Relaxed point defects in CaAl2O4 (P21/m)

Each is one defect in a periodic cell, named by the atoms that it adds and removes. Nearby atoms may have rearranged, and its site needn't be the most stable one. Unless it was free, the lattice is the bulk crystal's, which may come from another functional.

Al in place of one O atom (Al33Ca16O63, charge -1), loosely relaxed in r2SCAN:
112
Lattice="-4.1752 7.5231 -6.9069 -4.1752 -7.5231 -6.9069 -11.1189 0 0.0155" pbc="T T T"
Al -10.46 -0.942 -12.925
Al -15.985 0.936 -12.179
O -17.56 -1.298 -11.652
O -14.468 -1.202 -11.686
O -11.855 -0.933 -11.698
O -9.035 -0.935 -11.728
Ca -13.188 -2.867 -10.844
Ca -7.697 -2.918 -10.834
Ca -7.633 0.92 -10.831
Ca -13.225 0.956 -10.815
Ca -16.007 -0.903 -9.904
Ca -10.422 -0.92 -9.886
Ca -15.97 2.781 -9.906
Ca -10.413 2.81 -9.881
O -6.219 -2.857 -9.005
O -14.644 -2.821 -8.998
O -11.762 -2.786 -9.024
O -9.066 -2.782 -9.008
O -11.766 0.942 -9.019
O -9.069 0.944 -9.001
O -6.239 0.941 -8.979
O -14.655 4.691 -9.001
O -11.764 4.67 -9.016
O -9.073 4.678 -9.005
O -6.23 4.732 -9.009
O -14.623 0.937 -8.944
Al -13.206 -2.774 -7.819
Al -7.62 -2.8 -7.788
Al -13.195 0.936 -7.796
Al -7.623 0.944 -7.785
Al -13.22 4.637 -7.824
Al -7.631 4.69 -7.788
Al -13.185 -6.605 -7.734
Al -4.876 -6.588 -7.666
Al -10.409 -2.76 -7.713
Al -4.888 -2.803 -7.696
Al -10.429 0.944 -7.7
Al -4.894 0.937 -7.691
Al -10.423 4.656 -7.705
Al -4.9 4.674 -7.701
Al -10.513 -6.563 -7.58
O -7.646 -4.707 -7.384
O -4.857 -4.71 -7.41
O -13.212 -4.645 -7.392
O -10.38 -4.615 -7.434
O -13.213 -0.911 -7.404
O -10.405 -0.902 -7.433
O -7.625 -0.92 -7.395
O -4.88 -0.93 -7.42
O -13.219 2.784 -7.404
O -10.409 2.791 -7.43
O -7.636 2.809 -7.393
O -4.888 2.802 -7.423
O -13.248 6.493 -7.406
O -10.408 6.522 -7.422
O -7.66 6.597 -7.387
O -4.872 6.582 -7.411
O -11.81 -2.701 -6.451
O -6.264 -6.583 -6.41
O -14.617 -2.775 -6.404
O -8.996 -2.758 -6.422
O -6.256 -2.813 -6.404
O -14.61 0.936 -6.359
O -11.816 0.94 -6.415
O -9.031 0.945 -6.388
O -6.26 0.941 -6.386
O -14.638 4.636 -6.409
O -11.821 4.582 -6.445
O -9.017 4.658 -6.413
O -6.271 4.694 -6.408
O -14.522 -6.593 -6.327
O -9.128 -6.573 -6.301
Al -14.578 -4.646 -6.106
Al -9.012 -4.63 -6.1
Al -14.59 -0.923 -6.123
Al -9.007 -0.912 -6.131
Al -14.599 2.792 -6.125
Al -9.016 2.804 -6.127
Al -14.603 6.499 -6.097
Al -9.032 6.538 -6.109
Al -6.269 -4.7 -6.016
Al -11.803 -4.419 -5.994
Al -11.833 -0.889 -6.011
Al -6.269 -0.925 -6.008
Al -11.841 2.769 -6.01
Al -6.277 2.806 -6.01
Al -11.886 6.299 -5.997
O -7.658 -4.703 -4.788
O -4.836 -4.714 -4.82
O -13.34 -4.437 -4.759
O -10.255 -4.342 -4.769
O -13.247 -0.912 -4.786
O -10.384 -0.894 -4.815
O -7.68 -0.899 -4.776
O -4.83 -0.922 -4.799
O -13.254 2.778 -4.786
O -10.391 2.786 -4.812
O -7.691 2.796 -4.776
O -4.842 2.789 -4.8
Ca -3.504 -2.771 -3.938
Ca -8.991 -2.732 -3.927
Ca -9.043 0.946 -3.922
Ca -3.487 0.934 -3.941
Ca -11.809 -0.957 -2.937
Ca -6.236 -0.914 -2.906
Ca -11.811 2.832 -2.934
Ca -6.249 2.807 -2.914
O -2.038 0.94 -2.107
O -10.458 0.933 -2.046
O -7.612 0.942 -2.049
O -4.919 0.947 -2.041
Al -3.463 0.947 -0.876

Al in place of one O atom (Al33Ca16O63, charge -3), loosely relaxed in r2SCAN:
112
Lattice="-4.1752 7.5231 -6.9069 -4.1752 -7.5231 -6.9069 -11.1189 0 0.0155" pbc="T T T"
Al -10.465 -0.916 -12.942
O -9.037 -0.915 -11.857
O -17.418 -0.944 -11.788
O -14.598 -0.93 -11.711
O -11.912 -0.912 -11.73
Ca -7.6 0.94 -11.089
Ca -13.28 -2.831 -10.855
Ca -7.748 -2.597 -10.76
Ca -13.242 0.924 -10.787
Ca -10.608 -1.074 -9.894
Ca -10.294 2.717 -9.85
Ca -15.968 2.956 -9.923
Ca -16.13 -0.849 -9.834
O -5.794 1.206 -9.138
O -11.814 -2.874 -8.99
O -6.245 -2.883 -8.987
O -14.673 -2.795 -8.995
O -11.791 0.909 -8.987
O -14.61 4.689 -8.974
O -11.749 4.657 -9.005
O -6.183 4.81 -8.964
O -9.138 -2.993 -8.903
O -14.521 0.899 -8.918
O -9.083 4.783 -8.938
Al -8.255 -0.185 -8.774
Al -7.422 2.046 -8.769
Al -13.222 -2.834 -7.788
Al -13.172 4.675 -7.783
Al -7.619 4.781 -7.75
Al -10.459 -6.612 -7.685
Al -4.897 -6.585 -7.737
Al -7.657 -2.912 -7.74
Al -4.92 -2.812 -7.687
Al -10.4 0.848 -7.66
Al -13.158 0.916 -7.739
Al -10.427 4.673 -7.663
Al -4.873 4.715 -7.651
Al -10.468 -2.878 -7.622
Al -4.836 0.988 -7.637
O -13.225 -4.722 -7.486
O -4.878 -4.717 -7.489
O -13.195 6.564 -7.459
O -4.852 6.597 -7.49
O -10.456 -4.755 -7.398
O -7.667 -4.749 -7.378
O -4.9 -0.936 -7.41
O -13.184 2.819 -7.354
O -10.386 2.797 -7.398
O -10.443 6.575 -7.411
O -7.664 6.606 -7.397
O -7.714 -1.092 -7.276
O -13.211 -0.98 -7.344
O -10.487 -1.048 -7.293
O -4.832 2.87 -7.347
O -7.587 2.966 -7.261
O -14.593 -6.591 -6.491
O -6.27 -6.589 -6.458
O -11.847 -6.607 -6.438
O -9.062 -6.604 -6.393
O -11.861 -2.889 -6.386
O -6.271 -2.864 -6.396
O -14.622 -2.844 -6.407
O -11.828 0.911 -6.375
O -14.573 4.723 -6.378
O -11.809 4.69 -6.409
O -9.056 4.718 -6.351
O -6.242 4.758 -6.371
O -9.075 -2.904 -6.31
O -14.559 0.937 -6.328
O -6.116 0.963 -6.277
Al -14.593 -4.704 -6.198
O -9.177 0.895 -6.201
Al -14.588 6.575 -6.183
Al -9.038 -4.755 -6.091
Al -11.845 -4.747 -6.05
Al -14.605 -0.978 -6.079
Al -9.006 2.733 -6.099
Al -14.557 2.862 -6.054
Al -9.056 6.585 -6.111
Al -6.289 -4.724 -6.028
Al -11.857 -0.995 -5.968
Al -9.061 -0.949 -6.035
Al -6.302 -0.853 -6.017
Al -11.819 2.793 -6.001
Al -6.245 2.78 -5.952
Al -11.84 6.565 -6.034
O -13.24 -4.711 -4.921
O -4.849 -4.739 -4.932
O -10.393 -4.765 -4.816
O -7.687 -4.766 -4.774
O -13.266 -0.979 -4.754
O -4.837 -0.982 -4.797
O -13.228 2.815 -4.766
O -10.398 2.849 -4.78
O -10.419 -1.037 -4.728
O -7.704 -0.965 -4.732
O -7.696 2.816 -4.734
O -4.802 2.874 -4.749
Ca -3.503 0.931 -3.964
Ca -3.48 -3.023 -3.88
Ca -8.996 -2.875 -3.917
Ca -9.053 0.923 -3.921
Ca -6.23 -0.989 -2.954
Ca -11.85 2.855 -2.955
Ca -11.835 -0.962 -2.938
Ca -6.253 2.801 -2.93
O -10.483 0.933 -2.136
O -7.593 0.911 -2.122
O -4.916 0.919 -2.088
O -2.069 0.937 -2.141
Al -9.027 0.922 -0.923
Al -3.47 0.929 -0.896

Al in place of one O atom (Al33Ca16O63, charge +2, atomic moments summing to 0.4 μB), loosely relaxed in r2SCAN:
112
Lattice="-4.1752 7.5231 -6.9069 -4.1752 -7.5231 -6.9069 -11.1189 0 0.0155" pbc="T T T"
Al -16.004 -0.957 -12.895
O -9.083 -0.919 -11.785
O -17.419 -1 -11.67
O -11.876 -1.005 -11.708
O -14.558 -0.939 -11.696
Al -9.522 0.941 -11.666
Ca -13.208 -2.851 -10.837
Ca -7.648 -2.83 -10.824
Ca -13.138 0.94 -10.824
Ca -7.024 0.94 -10.833
Ca -15.866 -0.988 -9.797
Ca -10.493 -0.953 -9.791
Ca -10.494 2.834 -9.792
Ca -15.866 2.868 -9.797
O -14.631 -2.829 -8.958
O -11.786 -2.836 -8.984
O -9.094 -2.805 -8.987
O -6.209 -2.8 -9.004
O -14.595 0.94 -8.956
O -14.632 4.709 -8.958
O -11.786 4.716 -8.984
O -9.094 4.685 -8.987
O -6.209 4.68 -9.004
O -11.757 0.942 -8.917
O -6.12 0.94 -8.923
Al -13.188 -2.817 -7.762
Al -7.652 -2.771 -7.812
Al -13.188 4.697 -7.762
Al -7.652 4.652 -7.811
Al -4.895 -6.583 -7.69
Al -10.451 -2.824 -7.655
Al -4.882 -2.799 -7.673
Al -13.192 0.94 -7.728
Al -7.574 0.94 -7.724
Al -10.451 4.705 -7.655
Al -4.882 4.68 -7.673
Al -10.442 -6.583 -7.649
Al -4.831 0.94 -7.628
Al -10.513 0.941 -7.548
O -13.225 -4.74 -7.36
O -10.437 -4.707 -7.391
O -7.657 -4.692 -7.403
O -4.897 -4.697 -7.408
O -10.433 -0.929 -7.385
O -7.648 -0.913 -7.393
O -4.846 -0.934 -7.389
O -10.433 2.81 -7.384
O -7.648 2.794 -7.393
O -4.846 2.815 -7.389
O -13.225 6.621 -7.36
O -10.437 6.588 -7.391
O -7.657 6.573 -7.403
O -4.897 6.578 -7.408
O -13.2 -0.946 -7.349
O -13.201 2.826 -7.348
O -11.847 -6.583 -6.36
O -9.024 -6.583 -6.371
O -14.609 -2.83 -6.358
O -11.826 -2.829 -6.385
O -9.041 -2.811 -6.389
O -6.276 -2.766 -6.417
O -9.043 0.94 -6.384
O -6.242 0.94 -6.358
O -6.276 4.647 -6.417
O -14.609 4.711 -6.357
O -11.826 4.71 -6.385
O -9.041 4.691 -6.389
O -6.255 -6.583 -6.33
O -14.584 0.94 -6.329
O -11.85 0.94 -6.309
O -14.768 -6.583 -6.169
Al -14.587 -4.674 -6.121
Al -9.043 -4.69 -6.11
Al -6.359 -4.535 -6.08
Al -14.578 -0.947 -6.078
Al -9.023 -0.943 -6.109
Al -14.578 2.828 -6.078
Al -9.023 2.824 -6.109
Al -6.359 6.416 -6.08
Al -14.586 6.555 -6.121
Al -9.042 6.571 -6.11
Al -11.829 -4.686 -5.988
Al -11.849 -0.958 -5.959
Al -6.268 -0.918 -5.981
Al -11.849 2.839 -5.959
Al -6.268 2.799 -5.981
O -4.909 -4.723 -4.879
O -10.383 -4.702 -4.789
O -13.245 -4.643 -4.763
O -7.702 -4.638 -4.802
O -4.826 -0.952 -4.786
O -10.386 -0.942 -4.782
O -7.696 -0.931 -4.778
O -10.386 2.823 -4.782
O -7.696 2.812 -4.777
O -4.826 2.833 -4.786
O -13.26 -0.964 -4.736
O -13.26 2.844 -4.736
Ca -9.033 -2.791 -3.93
Ca -3.473 -2.813 -3.917
Ca -9.045 0.94 -3.929
Ca -3.483 0.94 -3.926
Ca -11.815 -0.953 -2.922
Ca -6.25 -0.94 -2.934
Ca -11.815 2.834 -2.922
Ca -6.249 2.82 -2.935
O -7.584 0.94 -2.093
O -4.914 0.94 -2.068
O -2.053 0.94 -2.058
O -10.455 0.94 -1.999
Al -8.961 0.94 -0.901
Al -3.495 0.94 -0.884

Al in place of one O atom (Al33Ca16O63, charge +4, atomic moments summing to 0.4 μB), loosely relaxed in r2SCAN:
112
Lattice="-4.1752 7.5231 -6.9069 -4.1752 -7.5231 -6.9069 -11.1189 0 0.0155" pbc="T T T"
Al -9.246 0.941 -11.802
O -17.405 -1.097 -11.679
O -14.57 -0.96 -11.686
O -11.887 -0.977 -11.686
O -9.092 -0.87 -11.708
Ca -17.703 0.94 -11
Ca -13.228 -2.888 -10.851
Ca -7.642 -2.867 -10.802
Ca -13.219 0.94 -10.834
Ca -15.851 -1.076 -9.768
Ca -10.565 -1.059 -9.81
Ca -10.565 2.939 -9.81
Ca -15.851 2.956 -9.768
O -14.64 -2.868 -8.95
O -11.793 -2.86 -9
O -9.102 -2.821 -8.986
O -6.209 -2.839 -8.983
O -14.625 0.94 -8.977
O -11.697 0.94 -8.978
O -14.64 4.748 -8.95
O -11.792 4.741 -9
O -9.101 4.7 -8.986
O -6.209 4.72 -8.982
O -6.18 0.94 -8.916
Al -13.192 -2.817 -7.777
Al -7.654 -2.789 -7.807
Al -13.192 4.698 -7.777
Al -7.654 4.67 -7.807
Al -4.912 -6.583 -7.692
Al -10.449 -2.835 -7.664
Al -4.895 -2.821 -7.651
Al -13.222 0.94 -7.747
Al -10.449 4.715 -7.664
Al -4.895 4.702 -7.651
Al -10.457 -6.583 -7.631
Al -7.458 0.94 -7.618
Al -4.829 0.94 -7.641
Al -10.604 0.94 -7.513
O -10.45 -4.712 -7.377
O -7.663 -4.712 -7.382
O -4.894 -4.719 -7.352
O -13.21 -0.942 -7.375
O -10.429 -0.912 -7.439
O -7.644 -0.905 -7.431
O -4.86 -0.942 -7.39
O -13.21 2.823 -7.375
O -10.429 2.793 -7.439
O -7.644 2.785 -7.431
O -4.86 2.823 -7.39
O -13.226 6.622 -7.35
O -10.45 6.593 -7.377
O -7.663 6.592 -7.382
O -4.894 6.6 -7.351
O -13.226 -4.741 -7.35
O -9.036 0.94 -6.542
O -9.045 -6.583 -6.356
O -14.622 -2.82 -6.351
O -11.822 -2.806 -6.406
O -9.043 -2.806 -6.397
O -6.285 -2.784 -6.391
O -14.622 4.701 -6.351
O -11.822 4.687 -6.407
O -9.043 4.687 -6.397
O -6.285 4.664 -6.391
O -11.885 -6.583 -6.298
O -14.589 0.94 -6.348
O -11.897 0.94 -6.317
O -6.204 0.94 -6.318
O -6.239 -6.583 -6.244
O -14.75 -6.583 -6.088
Al -9.051 -4.691 -6.1
Al -14.565 -4.63 -6.109
Al -6.378 -4.563 -6.056
Al -14.584 -0.942 -6.081
Al -9.027 -0.943 -6.149
Al -14.584 2.823 -6.082
Al -9.027 2.824 -6.148
Al -6.378 6.444 -6.056
Al -14.565 6.51 -6.109
Al -9.051 6.572 -6.1
Al -11.819 -4.642 -5.997
Al -11.869 -0.965 -5.962
Al -6.254 -0.94 -5.964
Al -11.87 2.845 -5.962
Al -6.254 2.82 -5.964
Al -11.819 6.523 -5.997
O -4.916 -4.772 -4.801
O -10.394 -4.682 -4.779
O -7.712 -4.666 -4.779
O -13.23 -4.546 -4.772
O -4.825 -0.956 -4.78
O -10.388 -0.905 -4.823
O -7.71 -0.905 -4.807
O -10.388 2.787 -4.823
O -7.71 2.786 -4.807
O -4.824 2.837 -4.78
O -13.262 -0.956 -4.744
O -13.262 2.837 -4.744
Ca -9.053 -2.754 -3.944
Ca -3.467 -2.774 -3.894
Ca -9.044 0.941 -3.934
Ca -3.496 0.94 -3.927
Ca -11.82 -0.937 -2.923
Ca -6.257 -0.914 -2.936
Ca -11.82 2.818 -2.923
Ca -6.256 2.795 -2.937
O -7.593 0.941 -2.074
O -4.935 0.94 -2.063
O -10.465 0.94 -1.97
O -2.068 0.94 -2.029
Al -8.961 0.941 -0.899
Al -3.529 0.94 -0.891

Al in place of one O atom (Al33Ca16O63, charge -2, atomic moments summing to 0.5 μB), loosely relaxed in r2SCAN:
112
Lattice="-4.1752 7.5231 -6.9069 -4.1752 -7.5231 -6.9069 -11.1189 0 0.0155" pbc="T T T"
Al -10.462 -0.921 -12.943
O -17.417 -0.948 -11.793
O -9.033 -0.922 -11.846
O -14.596 -0.927 -11.708
O -11.905 -0.917 -11.719
Ca -7.62 0.916 -11.128
Ca -13.278 -2.83 -10.851
Ca -7.715 -2.639 -10.787
Ca -13.234 0.923 -10.801
Ca -10.583 -1.041 -9.901
Ca -10.336 2.754 -9.864
Ca -15.934 2.882 -9.894
Ca -16.109 -0.872 -9.84
O -5.933 1.157 -9.067
O -6.237 -2.883 -8.986
O -14.667 -2.792 -8.994
O -11.799 -2.846 -9.001
O -11.775 0.909 -8.989
O -14.621 4.67 -8.983
O -11.749 4.653 -9.009
O -6.198 4.751 -8.971
O -9.119 -2.941 -8.911
O -14.569 0.928 -8.935
O -9.081 4.776 -8.935
Al -8.191 -0.254 -8.776
Al -7.507 2.088 -8.776
Al -13.213 -2.825 -7.793
Al -13.174 4.67 -7.791
Al -10.456 -6.605 -7.682
Al -4.895 -6.589 -7.739
Al -7.642 -2.923 -7.735
Al -4.911 -2.816 -7.685
Al -13.174 0.923 -7.748
Al -10.43 4.677 -7.66
Al -4.881 4.697 -7.657
Al -7.626 4.787 -7.738
Al -10.458 -2.862 -7.628
Al -10.405 0.879 -7.63
Al -4.87 0.973 -7.61
O -13.215 -4.714 -7.474
O -4.873 -4.717 -7.486
O -13.195 6.561 -7.465
O -4.859 6.584 -7.493
O -10.447 -4.74 -7.4
O -7.664 -4.748 -7.382
O -13.208 -0.967 -7.359
O -4.898 -0.938 -7.405
O -13.188 2.814 -7.362
O -10.386 2.798 -7.4
O -4.846 2.852 -7.351
O -10.442 6.577 -7.408
O -7.662 6.605 -7.393
O -7.69 -1.083 -7.277
O -10.456 -1.016 -7.328
O -7.602 2.952 -7.258
O -14.591 -6.595 -6.492
O -6.265 -6.593 -6.455
O -11.845 -6.602 -6.435
O -9.059 -6.6 -6.389
O -11.849 -2.869 -6.395
O -6.265 -2.865 -6.393
O -14.613 -2.84 -6.406
O -11.833 0.917 -6.377
O -14.578 4.713 -6.388
O -11.813 4.688 -6.411
O -6.248 4.749 -6.373
O -9.065 -2.89 -6.319
O -14.565 0.934 -6.334
O -9.057 4.719 -6.348
Al -14.588 -4.699 -6.198
O -9.168 0.906 -6.206
O -6.129 0.952 -6.248
Al -14.585 6.561 -6.197
Al -9.036 -4.748 -6.093
Al -14.596 -0.975 -6.082
Al -9.015 2.747 -6.081
Al -14.564 2.852 -6.062
Al -9.055 6.588 -6.107
Al -11.843 -4.736 -6.046
Al -6.283 -4.729 -6.031
Al -11.853 -0.982 -5.976
Al -9.05 -0.94 -6.034
Al -6.289 -0.869 -5.993
Al -11.829 2.802 -5.996
Al -11.838 6.568 -6.039
Al -6.252 2.774 -5.942
O -13.237 -4.714 -4.893
O -4.845 -4.741 -4.929
O -10.392 -4.757 -4.811
O -7.687 -4.761 -4.778
O -13.261 -0.979 -4.761
O -4.826 -0.995 -4.789
O -13.237 2.823 -4.766
O -10.404 2.853 -4.78
O -4.803 2.876 -4.75
O -10.417 -1.026 -4.745
O -7.702 -0.968 -4.731
O -7.699 2.824 -4.729
Ca -3.503 0.929 -3.96
Ca -3.492 -3 -3.895
Ca -9.003 -2.865 -3.922
Ca -9.047 0.928 -3.916
Ca -11.845 2.845 -2.953
Ca -11.834 -0.971 -2.944
Ca -6.231 -0.977 -2.945
Ca -6.25 2.811 -2.928
O -10.48 0.93 -2.134
O -7.589 0.921 -2.12
O -4.913 0.925 -2.085
O -2.066 0.932 -2.14
Al -9.023 0.924 -0.923
Al -3.467 0.928 -0.897

Al in place of one Ca atom (Al33Ca15O64, charge +1), loosely relaxed in r2SCAN:
112
Lattice="-4.1752 7.5231 -6.9069 -4.1752 -7.5231 -6.9069 -11.1189 0 0.0155" pbc="T T T"
Al -18.837 -0.884 -12.976
Al -10.485 -0.956 -12.928
Al -16.009 -0.893 -12.907
O -9.058 -1.034 -11.752
O -11.892 -0.952 -11.687
O -14.586 -0.944 -11.705
O -17.547 -0.62 -11.523
Ca -13.164 0.942 -10.853
Ca -13.187 -2.846 -10.849
Ca -7.699 -2.82 -10.846
Al -7.124 0.937 -10.68
Ca -10.321 -0.893 -9.889
Ca -10.324 2.77 -9.889
Ca -15.891 -1.001 -9.816
Ca -15.893 2.878 -9.817
O -8.582 0.935 -9.509
O -6.092 0.937 -9.146
O -14.627 -2.853 -8.968
O -11.792 -2.852 -8.986
O -9.096 -2.831 -9.001
O -6.208 -2.825 -9.041
O -14.575 0.936 -8.984
O -11.684 0.937 -8.981
O -14.627 4.731 -8.968
O -11.792 4.729 -8.986
O -9.098 4.706 -8.999
O -6.209 4.701 -9.039
Al -7.587 0.938 -7.907
Al -13.203 -2.85 -7.753
Al -7.634 -2.824 -7.816
Al -13.194 0.938 -7.754
Al -13.201 4.726 -7.754
Al -7.636 4.701 -7.814
Al -10.453 -6.587 -7.684
Al -4.922 -6.584 -7.679
Al -10.461 -2.83 -7.682
Al -4.889 -2.847 -7.672
Al -4.831 0.938 -7.699
Al -10.463 4.707 -7.679
Al -4.889 4.721 -7.673
O -7.647 -0.933 -7.462
Al -10.576 0.938 -7.538
O -7.646 2.809 -7.461
O -10.445 -4.709 -7.408
O -7.665 -4.7 -7.401
O -4.894 -4.708 -7.429
O -13.197 -0.953 -7.366
O -10.437 -0.929 -7.434
O -4.847 -0.949 -7.438
O -13.197 2.829 -7.368
O -10.438 2.805 -7.433
O -4.848 2.824 -7.439
O -10.446 6.585 -7.405
O -7.665 6.576 -7.401
O -4.896 6.584 -7.429
O -13.227 -4.722 -7.287
O -13.227 6.599 -7.289
O -9.039 0.938 -6.549
O -6.26 0.938 -6.51
O -14.664 -6.585 -6.367
O -11.822 -6.585 -6.392
O -9.057 -6.585 -6.383
O -6.298 -6.585 -6.407
O -14.595 -2.845 -6.35
O -11.838 -2.849 -6.356
O -9.053 -2.813 -6.4
O -6.29 -2.804 -6.438
O -14.599 0.938 -6.376
O -14.595 4.721 -6.351
O -11.839 4.726 -6.353
O -9.053 4.689 -6.398
O -6.288 4.68 -6.437
O -11.882 0.938 -6.328
Al -9.016 -0.944 -6.165
Al -9.017 2.821 -6.165
Al -14.661 -4.765 -6.061
Al -9.038 -4.698 -6.128
Al -14.59 -0.956 -6.101
Al -6.282 -0.933 -6.051
Al -14.589 2.832 -6.105
Al -6.28 2.809 -6.05
Al -9.038 6.574 -6.127
Al -11.827 -4.753 -6.012
Al -6.309 -4.69 -6.021
Al -11.862 -0.978 -5.968
Al -11.863 2.855 -5.969
O -10.416 -4.702 -4.801
O -7.718 -4.693 -4.782
O -4.89 -4.606 -4.845
O -13.273 -0.964 -4.757
O -10.383 -0.92 -4.829
O -7.701 -0.904 -4.831
O -4.853 -0.931 -4.831
O -13.274 2.838 -4.757
O -10.385 2.794 -4.829
O -7.7 2.776 -4.832
O -4.849 2.806 -4.831
O -13.379 -5.023 -4.612
Ca -9.015 -2.807 -3.941
Ca -3.527 -2.827 -3.935
Ca -9.056 0.938 -3.947
Ca -3.497 0.934 -3.946
Ca -6.266 -0.936 -2.96
Ca -6.267 2.811 -2.961
Ca -11.823 -0.934 -2.933
Ca -11.819 2.811 -2.933
O -10.474 0.937 -2.067
O -7.633 0.938 -2.09
O -4.925 0.938 -2.089
O -2.058 0.939 -2.116
Al -9.047 0.938 -0.857
Al -3.474 0.938 -0.884
